Relaxed structures from a DFT study of N2 adsorbed on Ir(111) precovered with 7.8 NH per nm²

They can include metastable forms and reference structures, such as a clean host or a free molecule. Learned potentials proposed many of the starting structures, and made any amorphous part.

A slab (H8Ir96N10), relaxed in rev-vdW-DF2 with the first 64 atoms held:
114
Lattice="10.9144 0 0 -5.4572 9.4522 0 0 0 27.5" pbc="T T F"
Ir 1.364 0.788 6
Ir 4.093 0.788 6
Ir 6.822 0.788 6
Ir 9.55 0.788 6
Ir 0 3.151 6
Ir 2.729 3.151 6
Ir 5.457 3.151 6
Ir 8.186 3.151 6
Ir -1.364 5.514 6
Ir 1.364 5.514 6
Ir 4.093 5.514 6
Ir 6.822 5.514 6
Ir -2.729 7.877 6
Ir 0 7.877 6
Ir 2.729 7.877 6
Ir 5.457 7.877 6
Ir 0 0 8.228
Ir 2.729 0 8.228
Ir 5.457 0 8.228
Ir 8.186 0 8.228
Ir -1.364 2.363 8.228
Ir 1.364 2.363 8.228
Ir 4.093 2.363 8.228
Ir 6.822 2.363 8.228
Ir -2.729 4.726 8.228
Ir 0 4.726 8.228
Ir 2.729 4.726 8.228
Ir 5.457 4.726 8.228
Ir -4.093 7.089 8.228
Ir -1.364 7.089 8.228
Ir 1.364 7.089 8.228
Ir 4.093 7.089 8.228
Ir 0 1.575 10.456
Ir 2.729 1.575 10.456
Ir 5.457 1.575 10.456
Ir 8.186 1.575 10.456
Ir -1.364 3.938 10.456
Ir 1.364 3.938 10.456
Ir 4.093 3.938 10.456
Ir 6.822 3.938 10.456
Ir -2.729 6.301 10.456
Ir 0 6.301 10.456
Ir 2.729 6.301 10.456
Ir 5.457 6.301 10.456
Ir -4.093 8.665 10.456
Ir -1.364 8.665 10.456
Ir 1.364 8.665 10.456
Ir 4.093 8.665 10.456
Ir 1.364 0.788 12.684
Ir 4.093 0.788 12.684
Ir 6.822 0.788 12.684
Ir 9.55 0.788 12.684
Ir 0 3.151 12.684
Ir 2.729 3.151 12.684
Ir 5.457 3.151 12.684
Ir 8.186 3.151 12.684
Ir -1.364 5.514 12.684
Ir 1.364 5.514 12.684
Ir 4.093 5.514 12.684
Ir 6.822 5.514 12.684
Ir -2.729 7.877 12.684
Ir 0 7.877 12.684
Ir 2.729 7.877 12.684
Ir 5.457 7.877 12.684
Ir 2.721 0.005 14.924
Ir -1.355 2.367 14.886
Ir 1.363 2.365 14.889
Ir 4.106 2.363 14.88
Ir 6.815 2.374 14.899
Ir -2.719 4.738 14.918
Ir 0 4.707 14.877
Ir 2.73 4.738 14.921
Ir 5.469 4.729 14.94
Ir -4.089 7.092 14.868
Ir -1.373 7.088 14.943
Ir 1.355 7.092 14.909
Ir 4.104 7.079 14.887
Ir 0 9.442 14.878
Ir 2.744 9.449 14.913
Ir -5.454 9.449 14.961
Ir 2.729 1.616 17.094
Ir 5.463 1.575 17.087
Ir 8.213 1.587 17.059
Ir 4.093 3.929 17.129
Ir 0.008 6.251 17.075
Ir 2.747 6.313 17.113
Ir -1.329 3.94 17.221
Ir 6.766 3.856 17.249
Ir 1.39 3.96 17.237
Ir 5.423 6.232 17.246
Ir -4.026 8.724 17.228
Ir -1.307 8.709 17.192
Ir 1.336 8.675 17.208
Ir 4.031 8.712 17.21
Ir 0.012 1.536 17.266
Ir -2.704 6.305 17.256
N 8.209 3.046 18.433
N 6.819 5.451 18.448
N 2.673 7.826 18.447
N 5.446 7.913 18.376
N 5.471 0.109 18.467
N 2.785 3.121 18.451
N 0.02 4.794 18.478
N -2.634 7.924 18.456
N 0.006 1.603 19.155
H 5.438 7.924 19.403
H 5.457 0.08 19.492
H 8.206 3.029 19.459
H 2.78 3.124 19.476
H 0.021 4.783 19.504
H 6.8 5.447 19.474
H 2.681 7.86 19.471
H -2.622 7.951 19.482
N 0.001 1.621 20.286

A slab (H8Ir96N10), relaxed in rev-vdW-DF2 with the first 64 atoms held:
114
Lattice="10.9144 0 0 -5.4572 9.4522 0 0 0 27.5" pbc="T T F"
Ir 1.364 0.788 6
Ir 4.093 0.788 6
Ir 6.822 0.788 6
Ir 9.55 0.788 6
Ir 0 3.151 6
Ir 2.729 3.151 6
Ir 5.457 3.151 6
Ir 8.186 3.151 6
Ir -1.364 5.514 6
Ir 1.364 5.514 6
Ir 4.093 5.514 6
Ir 6.822 5.514 6
Ir -2.729 7.877 6
Ir 0 7.877 6
Ir 2.729 7.877 6
Ir 5.457 7.877 6
Ir 0 0 8.228
Ir 2.729 0 8.228
Ir 5.457 0 8.228
Ir 8.186 0 8.228
Ir -1.364 2.363 8.228
Ir 1.364 2.363 8.228
Ir 4.093 2.363 8.228
Ir 6.822 2.363 8.228
Ir -2.729 4.726 8.228
Ir 0 4.726 8.228
Ir 2.729 4.726 8.228
Ir 5.457 4.726 8.228
Ir -4.093 7.089 8.228
Ir -1.364 7.089 8.228
Ir 1.364 7.089 8.228
Ir 4.093 7.089 8.228
Ir 0 1.575 10.456
Ir 2.729 1.575 10.456
Ir 5.457 1.575 10.456
Ir 8.186 1.575 10.456
Ir -1.364 3.938 10.456
Ir 1.364 3.938 10.456
Ir 4.093 3.938 10.456
Ir 6.822 3.938 10.456
Ir -2.729 6.301 10.456
Ir 0 6.301 10.456
Ir 2.729 6.301 10.456
Ir 5.457 6.301 10.456
Ir -4.093 8.665 10.456
Ir -1.364 8.665 10.456
Ir 1.364 8.665 10.456
Ir 4.093 8.665 10.456
Ir 1.364 0.788 12.684
Ir 4.093 0.788 12.684
Ir 6.822 0.788 12.684
Ir 9.55 0.788 12.684
Ir 0 3.151 12.684
Ir 2.729 3.151 12.684
Ir 5.457 3.151 12.684
Ir 8.186 3.151 12.684
Ir -1.364 5.514 12.684
Ir 1.364 5.514 12.684
Ir 4.093 5.514 12.684
Ir 6.822 5.514 12.684
Ir -2.729 7.877 12.684
Ir 0 7.877 12.684
Ir 2.729 7.877 12.684
Ir 5.457 7.877 12.684
Ir -0.005 0.007 14.899
Ir 5.452 0.007 14.899
Ir 1.368 2.383 14.912
Ir 4.09 2.35 14.91
Ir 6.826 2.383 14.912
Ir 9.548 2.35 14.909
Ir -0.005 4.737 14.894
Ir 2.726 4.72 14.942
Ir 5.452 4.736 14.894
Ir 8.184 4.72 14.942
Ir -4.086 7.076 14.92
Ir -1.361 7.075 14.89
Ir 1.372 7.076 14.921
Ir 4.096 7.075 14.891
Ir -2.717 9.45 14.877
Ir 2.74 9.449 14.878
Ir -1.375 3.87 17.109
Ir 4.081 3.87 17.111
Ir -4.073 8.698 17.062
Ir -1.361 8.653 17.096
Ir 1.384 8.698 17.065
Ir 4.096 8.652 17.098
Ir 2.734 1.555 17.155
Ir 8.191 1.556 17.155
Ir -2.675 6.309 17.195
Ir -0.001 6.33 17.224
Ir 2.783 6.309 17.197
Ir 5.457 6.33 17.222
Ir -0.062 1.498 17.281
Ir 5.395 1.498 17.278
Ir 1.403 3.915 17.277
Ir 6.861 3.915 17.277
N 1.417 0.709 18.443
N 6.875 0.712 18.442
N -0.061 3.136 18.445
N 5.397 3.136 18.444
N 1.406 5.554 18.45
N 6.863 5.554 18.449
N -1.36 7.176 18.471
N 4.1 7.176 18.472
H 1.411 0.681 19.466
H 6.877 0.709 19.466
H -0.077 3.136 19.469
H 5.385 3.127 19.468
H 1.421 5.587 19.475
H 6.88 5.588 19.474
H -1.388 7.158 19.497
H 4.083 7.159 19.498
N 3.748 0.104 20.896
N 4.494 0.914 20.855

A slab (H8Ir96N10), relaxed in rev-vdW-DF2 with the first 64 atoms held:
114
Lattice="10.9144 0 0 -5.4572 9.4522 0 0 0 27.5" pbc="T T F"
Ir 1.364 0.788 6
Ir 4.093 0.788 6
Ir 6.822 0.788 6
Ir 9.55 0.788 6
Ir 0 3.151 6
Ir 2.729 3.151 6
Ir 5.457 3.151 6
Ir 8.186 3.151 6
Ir -1.364 5.514 6
Ir 1.364 5.514 6
Ir 4.093 5.514 6
Ir 6.822 5.514 6
Ir -2.729 7.877 6
Ir 0 7.877 6
Ir 2.729 7.877 6
Ir 5.457 7.877 6
Ir 0 0 8.228
Ir 2.729 0 8.228
Ir 5.457 0 8.228
Ir 8.186 0 8.228
Ir -1.364 2.363 8.228
Ir 1.364 2.363 8.228
Ir 4.093 2.363 8.228
Ir 6.822 2.363 8.228
Ir -2.729 4.726 8.228
Ir 0 4.726 8.228
Ir 2.729 4.726 8.228
Ir 5.457 4.726 8.228
Ir -4.093 7.089 8.228
Ir -1.364 7.089 8.228
Ir 1.364 7.089 8.228
Ir 4.093 7.089 8.228
Ir 0 1.575 10.456
Ir 2.729 1.575 10.456
Ir 5.457 1.575 10.456
Ir 8.186 1.575 10.456
Ir -1.364 3.938 10.456
Ir 1.364 3.938 10.456
Ir 4.093 3.938 10.456
Ir 6.822 3.938 10.456
Ir -2.729 6.301 10.456
Ir 0 6.301 10.456
Ir 2.729 6.301 10.456
Ir 5.457 6.301 10.456
Ir -4.093 8.665 10.456
Ir -1.364 8.665 10.456
Ir 1.364 8.665 10.456
Ir 4.093 8.665 10.456
Ir 1.364 0.788 12.684
Ir 4.093 0.788 12.684
Ir 6.822 0.788 12.684
Ir 9.55 0.788 12.684
Ir 0 3.151 12.684
Ir 2.729 3.151 12.684
Ir 5.457 3.151 12.684
Ir 8.186 3.151 12.684
Ir -1.364 5.514 12.684
Ir 1.364 5.514 12.684
Ir 4.093 5.514 12.684
Ir 6.822 5.514 12.684
Ir -2.729 7.877 12.684
Ir 0 7.877 12.684
Ir 2.729 7.877 12.684
Ir 5.457 7.877 12.684
Ir 1.366 2.359 14.902
Ir 4.092 2.364 14.892
Ir 6.842 2.366 14.895
Ir 0.001 4.731 14.88
Ir 2.737 4.707 14.898
Ir 5.466 4.736 14.924
Ir 8.18 4.719 14.873
Ir -1.359 7.089 14.927
Ir 1.37 7.09 14.93
Ir 4.094 7.098 14.875
Ir 6.822 7.082 14.934
Ir -5.448 9.446 14.904
Ir -2.728 9.439 14.889
Ir 0.008 9.442 14.919
Ir 2.738 9.443 14.884
Ir -1.346 2.385 14.95
Ir 2.731 1.573 17.087
Ir 5.467 1.599 17.06
Ir 8.209 1.55 17.079
Ir 1.379 3.91 17.084
Ir -2.743 6.247 17.092
Ir 2.756 6.263 17.083
Ir -1.367 3.907 17.246
Ir 6.84 3.912 17.238
Ir 0.041 6.281 17.213
Ir -4.033 8.662 17.193
Ir -1.357 8.666 17.222
Ir 1.402 8.673 17.216
Ir 4.09 8.682 17.214
Ir 0.021 1.6 17.299
Ir 4.035 3.865 17.268
Ir 5.466 6.295 17.254
N 0.101 4.662 18.431
N 4.02 5.5 18.44
N 5.501 7.917 18.445
N 2.749 0.092 18.452
N 8.193 0.082 18.468
N 5.463 3.039 18.456
N -2.741 4.779 18.475
N 0.026 7.869 18.457
N 0.039 1.545 19.175
H 2.732 0.084 19.478
H 8.197 0.07 19.494
H 5.463 3.032 19.481
H 0.094 4.646 19.458
H -2.728 4.754 19.501
H 4.016 5.505 19.465
H 0.033 7.881 19.483
H 5.503 7.954 19.471
N 0.034 1.5 20.307

A slab (H8Ir96N10), relaxed in rev-vdW-DF2 with the first 64 atoms held:
114
Lattice="10.9144 0 0 -5.4572 9.4522 0 0 0 27.5" pbc="T T F"
Ir 1.364 0.788 6
Ir 4.093 0.788 6
Ir 6.822 0.788 6
Ir 9.55 0.788 6
Ir 0 3.151 6
Ir 2.729 3.151 6
Ir 5.457 3.151 6
Ir 8.186 3.151 6
Ir -1.364 5.514 6
Ir 1.364 5.514 6
Ir 4.093 5.514 6
Ir 6.822 5.514 6
Ir -2.729 7.877 6
Ir 0 7.877 6
Ir 2.729 7.877 6
Ir 5.457 7.877 6
Ir 0 0 8.228
Ir 2.729 0 8.228
Ir 5.457 0 8.228
Ir 8.186 0 8.228
Ir -1.364 2.363 8.228
Ir 1.364 2.363 8.228
Ir 4.093 2.363 8.228
Ir 6.822 2.363 8.228
Ir -2.729 4.726 8.228
Ir 0 4.726 8.228
Ir 2.729 4.726 8.228
Ir 5.457 4.726 8.228
Ir -4.093 7.089 8.228
Ir -1.364 7.089 8.228
Ir 1.364 7.089 8.228
Ir 4.093 7.089 8.228
Ir 0 1.575 10.456
Ir 2.729 1.575 10.456
Ir 5.457 1.575 10.456
Ir 8.186 1.575 10.456
Ir -1.364 3.938 10.456
Ir 1.364 3.938 10.456
Ir 4.093 3.938 10.456
Ir 6.822 3.938 10.456
Ir -2.729 6.301 10.456
Ir 0 6.301 10.456
Ir 2.729 6.301 10.456
Ir 5.457 6.301 10.456
Ir -4.093 8.665 10.456
Ir -1.364 8.665 10.456
Ir 1.364 8.665 10.456
Ir 4.093 8.665 10.456
Ir 1.364 0.788 12.684
Ir 4.093 0.788 12.684
Ir 6.822 0.788 12.684
Ir 9.55 0.788 12.684
Ir 0 3.151 12.684
Ir 2.729 3.151 12.684
Ir 5.457 3.151 12.684
Ir 8.186 3.151 12.684
Ir -1.364 5.514 12.684
Ir 1.364 5.514 12.684
Ir 4.093 5.514 12.684
Ir 6.822 5.514 12.684
Ir -2.729 7.877 12.684
Ir 0 7.877 12.684
Ir 2.729 7.877 12.684
Ir 5.457 7.877 12.684
Ir 0.008 0.001 14.921
Ir 8.182 0.006 14.889
Ir -1.355 2.375 14.882
Ir 1.36 2.366 14.915
Ir 4.093 2.353 14.913
Ir 6.813 2.365 14.929
Ir -2.721 4.727 14.903
Ir 0.005 4.713 14.913
Ir 2.734 4.74 14.89
Ir 5.463 4.707 14.912
Ir -4.084 7.088 14.883
Ir -1.359 7.086 14.94
Ir 1.35 7.089 14.924
Ir 4.092 7.072 14.896
Ir 0.008 9.444 14.852
Ir -2.725 9.451 14.933
Ir 5.465 1.538 17.101
Ir 8.192 1.583 17.071
Ir 4.117 3.958 17.106
Ir 5.449 6.255 17.084
Ir -1.303 8.682 17.111
Ir 4.072 8.652 17.056
Ir 2.763 1.541 17.223
Ir -0.04 1.56 17.222
Ir -1.37 3.879 17.221
Ir 1.388 3.904 17.242
Ir -2.757 6.308 17.184
Ir -0.032 6.312 17.222
Ir -4.096 8.601 17.194
Ir 6.751 3.877 17.296
Ir 2.805 6.322 17.252
Ir 1.366 8.696 17.255
N 1.36 0.727 18.428
N 2.859 3.143 18.435
N -1.422 5.496 18.437
N 1.38 5.527 18.419
N 6.727 7.009 18.443
N 5.413 0.049 18.483
N 9.457 2.287 18.479
N 2.825 7.954 18.461
N 6.823 3.908 19.175
H 1.376 5.533 19.446
H 5.41 0.062 19.508
H 1.358 0.721 19.454
H 9.448 2.297 19.505
H 2.858 3.14 19.46
H -1.448 5.505 19.464
H 6.748 6.998 19.47
H 2.838 7.951 19.486
N 6.883 3.932 20.305

A slab (H8Ir96N10), relaxed in rev-vdW-DF2 with the first 64 atoms held:
114
Lattice="10.9144 0 0 -5.4572 9.4522 0 0 0 27.5" pbc="T T F"
Ir 1.364 0.788 6
Ir 4.093 0.788 6
Ir 6.822 0.788 6
Ir 9.55 0.788 6
Ir 0 3.151 6
Ir 2.729 3.151 6
Ir 5.457 3.151 6
Ir 8.186 3.151 6
Ir -1.364 5.514 6
Ir 1.364 5.514 6
Ir 4.093 5.514 6
Ir 6.822 5.514 6
Ir -2.729 7.877 6
Ir 0 7.877 6
Ir 2.729 7.877 6
Ir 5.457 7.877 6
Ir 0 0 8.228
Ir 2.729 0 8.228
Ir 5.457 0 8.228
Ir 8.186 0 8.228
Ir -1.364 2.363 8.228
Ir 1.364 2.363 8.228
Ir 4.093 2.363 8.228
Ir 6.822 2.363 8.228
Ir -2.729 4.726 8.228
Ir 0 4.726 8.228
Ir 2.729 4.726 8.228
Ir 5.457 4.726 8.228
Ir -4.093 7.089 8.228
Ir -1.364 7.089 8.228
Ir 1.364 7.089 8.228
Ir 4.093 7.089 8.228
Ir 0 1.575 10.456
Ir 2.729 1.575 10.456
Ir 5.457 1.575 10.456
Ir 8.186 1.575 10.456
Ir -1.364 3.938 10.456
Ir 1.364 3.938 10.456
Ir 4.093 3.938 10.456
Ir 6.822 3.938 10.456
Ir -2.729 6.301 10.456
Ir 0 6.301 10.456
Ir 2.729 6.301 10.456
Ir 5.457 6.301 10.456
Ir -4.093 8.665 10.456
Ir -1.364 8.665 10.456
Ir 1.364 8.665 10.456
Ir 4.093 8.665 10.456
Ir 1.364 0.788 12.684
Ir 4.093 0.788 12.684
Ir 6.822 0.788 12.684
Ir 9.55 0.788 12.684
Ir 0 3.151 12.684
Ir 2.729 3.151 12.684
Ir 5.457 3.151 12.684
Ir 8.186 3.151 12.684
Ir -1.364 5.514 12.684
Ir 1.364 5.514 12.684
Ir 4.093 5.514 12.684
Ir 6.822 5.514 12.684
Ir -2.729 7.877 12.684
Ir 0 7.877 12.684
Ir 2.729 7.877 12.684
Ir 5.457 7.877 12.684
Ir 0.002 4.725 14.85
Ir 2.727 0.01 14.893
Ir 8.182 0.013 14.895
Ir -1.354 2.358 14.922
Ir 1.369 2.359 14.906
Ir 4.1 2.359 14.921
Ir 6.827 2.353 14.891
Ir -2.718 4.726 14.899
Ir 2.708 4.723 14.931
Ir 5.472 4.718 14.88
Ir -1.356 7.105 14.918
Ir 1.365 7.082 14.901
Ir 4.094 7.108 14.905
Ir 6.81 7.08 14.882
Ir 0.003 9.448 14.939
Ir 5.458 9.447 14.935
Ir -1.355 4 17.1
Ir 4.125 3.964 17.083
Ir 6.874 3.958 17.106
Ir -2.77 6.261 17.116
Ir 0.016 6.297 17.117
Ir -4.095 8.586 17.128
Ir 1.367 8.617 17.112
Ir 0.061 1.55 17.195
Ir 2.762 1.578 17.194
Ir 5.522 1.589 17.196
Ir 8.199 1.608 17.224
Ir 2.73 6.252 17.25
Ir 5.481 6.281 17.151
Ir 1.379 3.954 17.256
Ir -1.311 8.586 17.279
Ir 4.144 8.646 17.283
N 4.152 0.786 18.433
N -0.064 4.793 18.44
N 4.179 5.443 18.444
N -2.77 7.776 18.434
N 2.672 7.87 18.444
N 9.592 0.829 18.458
N 1.412 2.334 18.464
N 6.837 2.463 18.46
H 4.143 0.828 19.458
H 9.605 0.857 19.484
H 1.403 2.317 19.491
H 6.838 2.458 19.485
H -0.051 4.802 19.465
H 4.167 5.453 19.468
H -2.779 7.743 19.458
H 2.666 7.861 19.469
N 7.95 4.449 20.832
N -2.706 5.519 20.882

A slab (H8Ir96N8), relaxed in rev-vdW-DF2 with the first 64 atoms held:
112
Lattice="10.9144 0 0 -5.4572 9.4522 0 0 0 27.5" pbc="T T F"
Ir 1.364 0.788 6
Ir 4.093 0.788 6
Ir 6.822 0.788 6
Ir 9.55 0.788 6
Ir 0 3.151 6
Ir 2.729 3.151 6
Ir 5.457 3.151 6
Ir 8.186 3.151 6
Ir -1.364 5.514 6
Ir 1.364 5.514 6
Ir 4.093 5.514 6
Ir 6.822 5.514 6
Ir -2.729 7.877 6
Ir 0 7.877 6
Ir 2.729 7.877 6
Ir 5.457 7.877 6
Ir 0 0 8.228
Ir 2.729 0 8.228
Ir 5.457 0 8.228
Ir 8.186 0 8.228
Ir -1.364 2.363 8.228
Ir 1.364 2.363 8.228
Ir 4.093 2.363 8.228
Ir 6.822 2.363 8.228
Ir -2.729 4.726 8.228
Ir 0 4.726 8.228
Ir 2.729 4.726 8.228
Ir 5.457 4.726 8.228
Ir -4.093 7.089 8.228
Ir -1.364 7.089 8.228
Ir 1.364 7.089 8.228
Ir 4.093 7.089 8.228
Ir 0 1.575 10.456
Ir 2.729 1.575 10.456
Ir 5.457 1.575 10.456
Ir 8.186 1.575 10.456
Ir -1.364 3.938 10.456
Ir 1.364 3.938 10.456
Ir 4.093 3.938 10.456
Ir 6.822 3.938 10.456
Ir -2.729 6.301 10.456
Ir 0 6.301 10.456
Ir 2.729 6.301 10.456
Ir 5.457 6.301 10.456
Ir -4.093 8.665 10.456
Ir -1.364 8.665 10.456
Ir 1.364 8.665 10.456
Ir 4.093 8.665 10.456
Ir 1.364 0.788 12.684
Ir 4.093 0.788 12.684
Ir 6.822 0.788 12.684
Ir 9.55 0.788 12.684
Ir 0 3.151 12.684
Ir 2.729 3.151 12.684
Ir 5.457 3.151 12.684
Ir 8.186 3.151 12.684
Ir -1.364 5.514 12.684
Ir 1.364 5.514 12.684
Ir 4.093 5.514 12.684
Ir 6.822 5.514 12.684
Ir -2.729 7.877 12.684
Ir 0 7.877 12.684
Ir 2.729 7.877 12.684
Ir 5.457 7.877 12.684
Ir 2.725 0.001 14.928
Ir -1.358 2.371 14.876
Ir 1.369 2.372 14.879
Ir 4.106 2.363 14.884
Ir 6.815 2.372 14.901
Ir -2.722 4.737 14.921
Ir 0 4.711 14.88
Ir 2.731 4.736 14.926
Ir 5.469 4.726 14.948
Ir -4.089 7.086 14.873
Ir -1.373 7.087 14.945
Ir 1.355 7.09 14.912
Ir 4.103 7.072 14.89
Ir -0.002 9.442 14.881
Ir 2.738 9.443 14.916
Ir 5.457 9.431 14.929
Ir 0.008 1.549 17.065
Ir 2.711 1.623 17.104
Ir 5.463 1.581 17.087
Ir 8.229 1.593 17.068
Ir 4.09 3.931 17.131
Ir 0.007 6.248 17.079
Ir 2.752 6.32 17.109
Ir -1.308 3.923 17.243
Ir -1.309 8.713 17.192
Ir 1.336 8.679 17.205
Ir 4.046 8.744 17.234
Ir 1.377 3.943 17.27
Ir 6.772 3.86 17.253
Ir 5.422 6.245 17.253
Ir -2.709 6.312 17.256
Ir -4.045 8.76 17.252
N 8.213 3.046 18.444
N 2.679 7.836 18.442
N 5.444 7.923 18.397
N 5.471 0.114 18.467
N 2.79 3.122 18.465
N 0.019 4.809 18.499
N 6.818 5.456 18.45
N -2.646 7.936 18.451
H 5.437 7.928 19.423
H 5.459 0.083 19.493
H 8.205 3.02 19.469
H 2.794 3.112 19.488
H 0.013 4.806 19.525
H 6.803 5.452 19.477
H 2.682 7.868 19.466
H -2.631 7.963 19.477
